Relaxed surfaces of Pr2VAsO8 (I-4m2)

Miller indices refer to the conventional cell with roughly a = 7.4 Å, c = 6.6 Å. A slab's termination, or an adsorbate's site, needn't be the most stable one. Unless it was free, the lattice is the bulk crystal's, which may come from another functional.

A (100) slab (2 As, 16 O, 4 Pr and 2 V atoms), relaxed in r2SCAN:
24
Lattice="6.4905 0 0 0 7.3811 0 0 0 21.8845" pbc="T T F"
O 3.721 3.691 7.806
O 4.347 0 7.866
O 2.106 1.311 9.01
O 5.986 2.402 8.988
As 4.865 3.691 9.009
O 5.986 4.98 8.988
O 2.106 6.07 9.01
V 3.237 0 9.088
Pr 1.671 3.691 9.126
Pr 6.448 0 9.189
O 3.868 3.691 10.41
O 4.34 0 10.455
O 1.095 3.691 11.43
O 0.622 0 11.474
Pr 3.203 3.691 12.695
Pr 4.916 0 12.759
V 6.483 3.691 12.797
As 1.619 0 12.876
O 2.741 1.289 12.897
O 5.351 2.38 12.874
O 5.351 5.001 12.874
O 2.741 6.092 12.897
O 1.102 3.691 14.019
O 0.476 0 14.079

A (100) slab with H added as an adsorbate (2 As, 1 H, 16 O, 4 Pr and 2 V atoms, net moment 1 μB), relaxed in r2SCAN with the first 12 atoms held:
25
Lattice="6.4905 0 0 0 7.3811 0 0 0 21.8845" pbc="T T F"
O 4.347 0 6.616
O 3.721 3.691 6.556
O 5.986 2.402 7.738
O 5.986 4.98 7.738
V 3.237 0 7.838
O 2.106 1.311 7.76
As 4.865 3.691 7.759
O 2.106 6.07 7.76
Pr 6.448 0 7.939
Pr 1.671 3.691 7.876
O 4.34 0 9.205
O 3.868 3.691 9.16
O 0.579 0.027 10.244
O 1.143 3.673 10.185
Pr 3.225 3.695 11.44
V 6.431 3.651 11.479
Pr 4.863 7.349 11.513
O 5.254 4.989 11.613
O 2.704 6.099 11.639
As 1.572 7.372 11.641
O 2.655 1.301 11.727
O 5.278 2.351 11.686
O 1.147 3.919 12.895
O 0.441 7.243 12.859
H 1.035 4.817 13.245

A (100) slab (2 As, 16 O, 4 Pr and 2 V atoms), relaxed in HSE06+D4 with the first 12 atoms held:
24
Lattice="6.4905 0 0 0 7.3811 0 0 0 21.8845" pbc="T T F"
O 4.347 0 6.616
O 3.721 3.691 6.556
O 5.986 2.402 7.738
O 5.986 4.98 7.738
V 3.237 0 7.838
O 2.106 1.311 7.76
As 4.865 3.691 7.759
O 2.106 6.07 7.76
Pr 6.448 0 7.939
Pr 1.671 3.691 7.876
O 4.34 0 9.205
O 3.868 3.691 9.16
O 0.626 0 10.205
O 1.093 3.691 10.163
Pr 3.198 3.691 11.417
Pr 4.924 0 11.485
V 6.475 3.691 11.512
As 1.629 0 11.595
O 2.745 1.284 11.615
O 5.353 2.386 11.581
O 5.353 4.995 11.581
O 2.745 6.097 11.615
O 1.081 3.691 12.726
O 0.484 0 12.79

A (100) slab with H added as an adsorbate (2 As, 1 H, 16 O, 4 Pr and 2 V atoms, net moment 1 μB), relaxed in HSE06+D4 with the first 12 atoms held:
25
Lattice="6.4905 0 0 0 7.3811 0 0 0 21.8845" pbc="T T F"
O 4.347 0 6.616
O 3.721 3.691 6.556
O 5.986 2.402 7.738
O 5.986 4.98 7.738
V 3.237 0 7.838
O 2.106 1.311 7.76
As 4.865 3.691 7.759
O 2.106 6.07 7.76
Pr 6.448 0 7.939
Pr 1.671 3.691 7.876
O 4.34 0 9.205
O 3.868 3.691 9.16
O 0.583 0.042 10.223
O 1.142 3.682 10.17
Pr 3.226 3.708 11.415
V 6.425 3.667 11.448
Pr 4.872 7.363 11.489
As 1.584 0.002 11.606
O 5.254 4.999 11.566
O 2.713 6.116 11.603
O 2.66 1.309 11.692
O 5.28 2.372 11.659
O 0.452 7.25 12.817
O 1.141 3.931 12.853
H 1.025 4.819 13.217
